Relaxed structures from a DFT study of a free-standing (11-20) film of 6 cation layers cut from α (corundum, R-3c) Al2O3; indexed on a 4.8 × 4.8 × 13.0 Å cell, with 2 HF taken up on each face per 36 Å² cell

They can include metastable forms, forms that only their symmetry keeps from distorting, and reference structures, such as a clean host or a free molecule. Many lattices were held, and may come from another functional. Learned potentials proposed many of the starting structures, and made any amorphous part.

A film (24 Al, 4 F, 4 H and 36 O atoms), relaxed in r2SCAN+rVV10:
68
Lattice="5.1177 0 0 0.7097 6.946 0 0 0 29.2" pbc="T T F"
F 2.149 2.835 7.046
H 4.493 2.773 6.99
H 2.742 4.505 7.165
F 0.542 5.222 7.301
O 3.115 5.193 7.75
O 4.636 2.819 7.944
O 0.747 0.684 8.012
Al 1.382 2.386 8.513
Al 1.681 5.937 8.571
Al 4.569 4.572 8.657
Al 4.319 1.039 8.866
O 1.203 4.114 9.347
O 4.926 6.267 9.408
O 2.764 1.71 9.533
O 5.294 1.789 10.195
O 3.759 4.146 10.298
O 2.39 6.269 10.294
Al 1.621 1.028 11.032
Al 1.944 4.5 10.985
Al 3.841 2.485 11.08
Al 4.173 5.902 11.054
O 3.397 0.676 11.763
O 2.067 2.804 11.754
O 5.64 5.203 11.951
O 3.085 5.206 12.488
O 0.848 0.673 12.685
O 4.617 2.806 12.708
Al 4.178 1.025 13.415
Al 1.292 2.446 13.411
Al 4.533 4.507 13.418
Al 1.646 5.911 13.405
O 1.207 4.146 14.142
O 4.97 6.269 14.136
O 2.733 1.738 14.329
O 5.291 1.734 14.871
O 3.764 4.149 15.065
O 2.409 6.272 15.058
Al 1.615 1.026 15.789
Al 3.846 2.447 15.785
Al 1.97 4.507 15.796
Al 4.201 5.911 15.782
O 3.407 0.666 16.492
O 2.059 2.8 16.515
O 5.649 5.212 16.712
O 3.094 5.215 17.249
O 0.839 0.668 17.446
O 4.627 2.796 17.437
Al 4.183 0.987 18.12
Al 4.56 4.516 18.146
Al 1.285 2.445 18.168
Al 1.672 5.918 18.216
O 1.225 4.149 18.907
O 4.974 6.272 18.902
O 2.73 1.683 19.005
O 5.26 1.762 19.667
O 3.807 4.151 19.793
O 2.413 6.304 19.854
Al 3.704 2.433 20.334
Al 4.164 5.846 20.543
Al 1.935 4.481 20.629
Al 1.524 1.086 20.688
O 2.159 2.788 21.188
O 3.388 0.654 21.256
O 5.618 5.225 21.45
F 3.074 5.196 21.899
H 0.874 5.913 22.035
F 0.758 0.637 22.154
H 3.53 0.699 22.21

A film (24 Al, 4 F, 4 H and 36 O atoms), relaxed in r2SCAN+rVV10:
68
Lattice="5.1177 0 0 0.7097 6.946 0 0 0 29.3" pbc="T T F"
H 0.98 0.7 7.023
F 3.326 0.638 7.078
H 3.442 5.913 7.197
F 5.642 5.196 7.335
O 3.069 5.226 7.783
O 0.838 0.654 7.977
O 4.727 2.789 8.046
Al 4.091 1.087 8.545
Al 4.503 4.482 8.605
Al 1.615 5.847 8.691
Al 1.155 2.433 8.9
O 1.258 4.152 9.442
O 4.98 6.305 9.38
O 2.71 1.762 9.567
O 0.18 1.683 10.23
O 3.793 4.15 10.328
O 2.423 6.273 10.333
Al 4.24 5.918 11.019
Al 1.631 0.987 11.117
Al 3.852 2.445 11.066
Al 2.009 4.516 11.089
O 3.406 0.668 11.789
O 2.075 2.796 11.799
O 0.542 5.214 11.987
O 3.096 5.211 12.524
O 0.855 0.666 12.744
O 4.624 2.799 12.722
Al 4.181 1.027 13.447
Al 4.534 4.507 13.442
Al 1.294 2.448 13.454
Al 1.648 5.909 13.456
O 1.209 4.149 14.178
O 4.973 6.272 14.176
O 2.739 1.735 14.367
O 0.18 1.737 14.909
O 3.768 4.149 15.099
O 2.414 6.27 15.102
Al 1.621 1.021 15.829
Al 3.853 2.444 15.822
Al 1.975 4.513 15.833
Al 4.208 5.915 15.826
O 3.413 0.67 16.546
O 2.064 2.804 16.542
O 5.645 5.212 16.757
O 3.084 5.214 17.293
O 0.845 0.666 17.484
O 4.63 2.8 17.47
Al 4.188 1.011 18.197
Al 1.29 2.469 18.169
Al 4.532 4.503 18.201
Al 1.644 5.907 18.247
O 1.205 4.146 18.941
O 4.956 6.265 18.963
O 2.743 1.709 19.055
O 5.263 1.72 19.678
O 3.754 4.144 19.829
O 2.37 6.304 19.917
Al 1.684 1.142 20.443
Al 3.866 2.491 20.643
Al 4.173 5.806 20.602
Al 1.941 4.434 20.665
O 2.118 2.728 21.217
O 3.352 0.579 21.321
O 5.612 5.135 21.511
F 3.081 5.158 21.948
F 4.678 2.716 22.132
H 5.273 4.445 22.116
H 3.448 0.679 22.277
